Relaxed crystal structures

CoTaTe5 (Cmcm), relaxed in r2SCAN+rVV10:
{"group": "Cmcm", "cell": {"a": 3.628, "b": 13.151, "c": 15.265}, "sites": [["Co", "4a", 0, 0, 0], ["Ta", "4c", 0, 0.4826, 0.25], ["Te", "4c", 0, 0.8219, 0.25], ["Te", "8f", 0, 0.0955, 0.1424], ["Te", "8f", 0, 0.3915, 0.071]]}

Ta6Co7 (R-3m), relaxed in r2SCAN+rVV10:
{"group": "R-3m", "cell": {"a": 4.832, "c": 25.739}, "sites": [["Ta", "6c", 0, 0, 0.1657], ["Ta", "6c", 0, 0, 0.3432], ["Ta", "6c", 0, 0, 0.4493], ["Co", "3a", 0, 0, 0], ["Co", "18h", 0.1653, 0.8347, 0.9244]]}

Sc2TaCo3 (Cmmm), relaxed in r2SCAN+rVV10:
{"group": "Cmmm", "cell": {"a": 4.398, "b": 13.268, "c": 3.082}, "sites": [["Sc", "4i", 0, 0.3318, 0], ["Ta", "2a", 0, 0, 0], ["Co", "2c", 0.5, 0, 0.5], ["Co", "4j", 0, 0.1553, 0.5]]}

Sc2TaCo3 (Cmmm), relaxed in optB88-vdW:
{"group": "Cmmm", "cell": {"a": 4.382, "b": 13.446, "c": 3.023}, "sites": [["Sc", "4i", 0, 0.3313, 0], ["Ta", "2a", 0, 0, 0], ["Co", "2c", 0.5, 0, 0.5], ["Co", "4j", 0, 0.1491, 0.5]]}

Ti2TaCo (Fm-3m), relaxed in r2SCAN+rVV10:
{"group": "Fm-3m", "cell": {"a": 6.225}, "sites": [["Ti", "8c", 0.25, 0.25, 0.25], ["Ta", "4b", 0.5, 0.5, 0.5], ["Co", "4a", 0, 0, 0]]}

Ti2TaCo (P4/mmm), relaxed in r2SCAN+rVV10:
{"group": "P4/mmm", "cell": {"a": 2.973, "c": 6.929}, "sites": [["Ti", "2h", 0.5, 0.5, 0.2164], ["Ta", "1b", 0, 0, 0.5], ["Co", "1a", 0, 0, 0]]}

TaCo3Ga2 (P-3m1), relaxed in r2SCAN+rVV10:
{"group": "P-3m1", "cell": {"a": 4.113, "c": 5.076}, "sites": [["Ta", "1a", 0, 0, 0], ["Co", "1b", 0, 0, 0.5], ["Co", "2d", "1/3", "2/3", 0.1656], ["Ga", "2d", "1/3", "2/3", 0.6652]]}

TaCo5 (Cmmm), relaxed in r2SCAN+rVV10:
{"group": "Cmmm", "cell": {"a": 3.548, "b": 10.954, "c": 3.563}, "sites": [["Ta", "2a", 0, 0, 0], ["Co", "2c", 0.5, 0, 0.5], ["Co", "4i", 0, 0.3245, 0], ["Co", "4j", 0, 0.1748, 0.5]]}

Ta2CoSi2 (C2/m), relaxed in r2SCAN+rVV10:
{"group": "C2/m", "cell": {"a": 9.563, "b": 3.667, "c": 9.01, "beta": 118.82}, "sites": [["Ta", "4i", 0.0151, 0, 0.1792], ["Ta", "4i", 0.1919, 0, 0.6027], ["Co", "4i", 0.2859, 0, 0.1344], ["Si", "4i", 0.357, 0, 0.9323], ["Si", "4i", 0.4821, 0, 0.6195]]}

Sc2TaCo3 (P-3m1), relaxed in r2SCAN+rVV10:
{"group": "P-3m1", "cell": {"a": 4.378, "c": 5.378}, "sites": [["Ta", "1a", 0, 0, 0], ["Co", "1b", 0, 0, 0.5], ["Co", "2d", "1/3", "2/3", 0.1474], ["Sc", "2d", "1/3", "2/3", 0.6636]]}
